Relaxed surfaces of AuAgZn2 (Fm-3m)

Miller indices refer to the conventional cell with roughly a = 6.3 Å. A slab's termination, or an adsorbate's site, needn't be the most stable one. Unless it was free, the lattice is the bulk crystal's, which may come from another functional.

A (110) slab (7 Ag, 7 Au and 14 Zn atoms), relaxed in r2SCAN:
28
Lattice="4.4429 0 0 0 6.2832 0 0 0 27.7287" pbc="T T F"
Zn 2.221 1.513 7.146
Ag 0 3.142 7.086
Zn 2.221 4.77 7.146
Au 0 0 7.278
Zn 0 1.618 9.375
Au 2.221 3.142 9.44
Zn 0 4.665 9.375
Ag 2.221 0 9.494
Au 0 0 11.591
Zn 2.221 1.579 11.669
Ag 0 3.142 11.659
Zn 2.221 4.704 11.669
Ag 2.221 0 13.864
Zn 0 1.541 13.864
Au 2.221 3.142 13.864
Zn 0 4.742 13.864
Au 0 0 16.138
Zn 2.221 1.579 16.06
Ag 0 3.142 16.07
Zn 2.221 4.704 16.06
Ag 2.221 0 18.235
Au 2.221 3.142 18.288
Zn 0 1.618 18.354
Zn 0 4.665 18.354
Au 0 0 20.451
Zn 2.221 1.513 20.582
Ag 0 3.142 20.642
Zn 2.221 4.77 20.582

A (100) slab (10 Ag, 10 Au and 20 Zn atoms), relaxed in r2SCAN:
40
Lattice="4.4429 0 0 0 8.8858 0 0 0 30.108" pbc="T T F"
Zn 2.221 4.492 7.588
Ag 0 5.835 7.56
Zn 0 3.159 7.848
Ag 0 8.876 8.719
Au 2.221 2.187 8.854
Au 2.221 6.842 8.879
Zn 2.221 4.495 10.315
Zn 0 6.63 10.292
Zn 2.221 0.061 10.366
Zn 0 2.153 10.365
Au 0 4.427 11.806
Ag 2.221 2.266 11.944
Ag 2.221 6.685 11.926
Au 0 8.858 11.982
Zn 2.221 0.011 13.498
Zn 0 2.244 13.488
Zn 2.221 4.467 13.481
Zn 0 6.62 13.487
Ag 0 0 15.054
Au 2.221 2.228 15.057
Ag 0 4.443 15.054
Au 2.221 6.657 15.051
Zn 0 2.266 16.621
Zn 2.221 4.419 16.627
Zn 0 6.642 16.62
Zn 2.221 8.875 16.61
Au 0 0.028 18.126
Ag 2.221 2.201 18.182
Ag 2.221 6.619 18.164
Au 0 4.459 18.302
Zn 0 6.733 19.743
Zn 2.221 8.825 19.742
Zn 0 2.256 19.816
Zn 2.221 4.391 19.793
Au 2.221 2.043 21.229
Au 2.221 6.699 21.254
Ag 0 0.009 21.389
Zn 0 5.727 22.26
Ag 0 3.05 22.548
Zn 2.221 4.394 22.52

A (331) slab (16 Ag, 16 Au and 32 Zn atoms), relaxed in r2SCAN with the first 22 atoms held:
64
Lattice="8.8858 0 0 2.2215 9.6831 0 0 0 25.9318" pbc="T T F"
Zn 2.221 5.606 11.164
Zn 6.664 5.606 11.164
Ag 4.443 4.077 11.524
Ag 8.886 4.077 11.524
Zn 2.221 2.548 11.885
Zn 6.664 2.548 11.885
Au 4.443 1.019 12.245
Au 8.886 1.019 12.245
Zn 4.443 9.173 12.606
Zn 8.886 9.173 12.606
Ag 2.221 7.645 12.966
Ag 6.664 7.645 12.966
Zn 4.443 6.116 13.326
Zn 8.886 6.116 13.326
Au 2.221 4.587 13.687
Au 6.664 4.587 13.687
Zn 4.443 3.058 14.047
Zn 8.886 3.058 14.047
Ag 2.221 1.529 14.407
Ag 6.664 1.529 14.407
Zn 0 0 14.768
Zn 4.443 0 14.768
Ag 4.445 2.857 7.46
Zn 6.654 1.349 7.698
Zn 2.23 1.35 7.699
Au 6.659 9.619 8.023
Au 2.221 9.604 8.071
Zn 4.437 8.148 8.226
Zn 8.886 8.165 8.219
Ag 2.201 6.649 8.545
Zn 8.886 2.499 8.566
Ag 6.68 6.665 8.561
Zn 8.877 5.123 8.944
Zn 4.448 5.186 8.877
Au 2.246 3.674 9.282
Au 6.639 3.659 9.295
Zn 4.441 1.995 9.848
Ag 2.101 0.542 10.197
Ag 6.787 0.543 10.202
Zn 2.225 8.576 10.501
Zn 6.674 8.659 10.46
Au 4.465 7.119 10.834
Au 8.872 7.111 10.829
Au 4.421 8.17 15.098
Au 8.9 8.178 15.102
Zn 6.661 6.713 15.431
Zn 2.212 6.631 15.472
Ag 4.563 5.064 15.735
Ag 8.763 5.063 15.73
Zn 2.223 3.611 16.084
Au 4.419 1.932 16.649
Au 8.911 1.947 16.637
Zn 6.673 0.483 16.988
Zn 2.216 0.42 17.055
Zn 6.664 3.107 17.365
Ag 2.206 8.624 17.37
Ag 6.685 8.641 17.387
Zn 4.448 7.141 17.706
Zn 8.886 7.124 17.713
Au 2.226 5.67 17.909
Au 6.664 5.685 17.861
Zn 4.434 4.256 18.233
Zn 8.897 4.257 18.234
Ag 2.219 2.749 18.472

A (111) slab (8 Ag, 8 Au and 16 Zn atoms), relaxed in r2SCAN with the first 14 atoms held:
32
Lattice="4.4429 0 0 0 7.6953 0 0 0 28.9105" pbc="T T F"
Zn 0 0 11.735
Zn 2.221 3.848 11.735
Au 0 2.565 12.641
Au 2.221 6.413 12.641
Zn 2.221 1.283 13.548
Zn 0 5.13 13.548
Ag 0 0 14.455
Ag 2.221 3.848 14.455
Zn 0 2.565 15.362
Zn 2.221 6.413 15.362
Au 2.221 1.283 16.269
Au 0 5.13 16.269
Zn 0 0 17.176
Zn 2.221 3.848 17.176
Ag 0 2.558 7.452
Zn 2.221 1.256 8.088
Zn 0 5.116 8.226
Zn 2.221 6.398 8.793
Au 0 0.027 8.983
Au 2.221 3.8 8.969
Zn 0 2.582 10.055
Ag 2.221 1.153 10.811
Ag 0 5.215 10.879
Ag 2.221 6.328 18.031
Ag 0 2.695 18.1
Zn 2.221 1.265 18.855
Au 0 0.048 19.941
Au 2.221 3.821 19.928
Zn 0 5.145 20.117
Zn 2.221 6.427 20.684
Zn 0 2.592 20.823
Ag 2.221 1.289 21.458
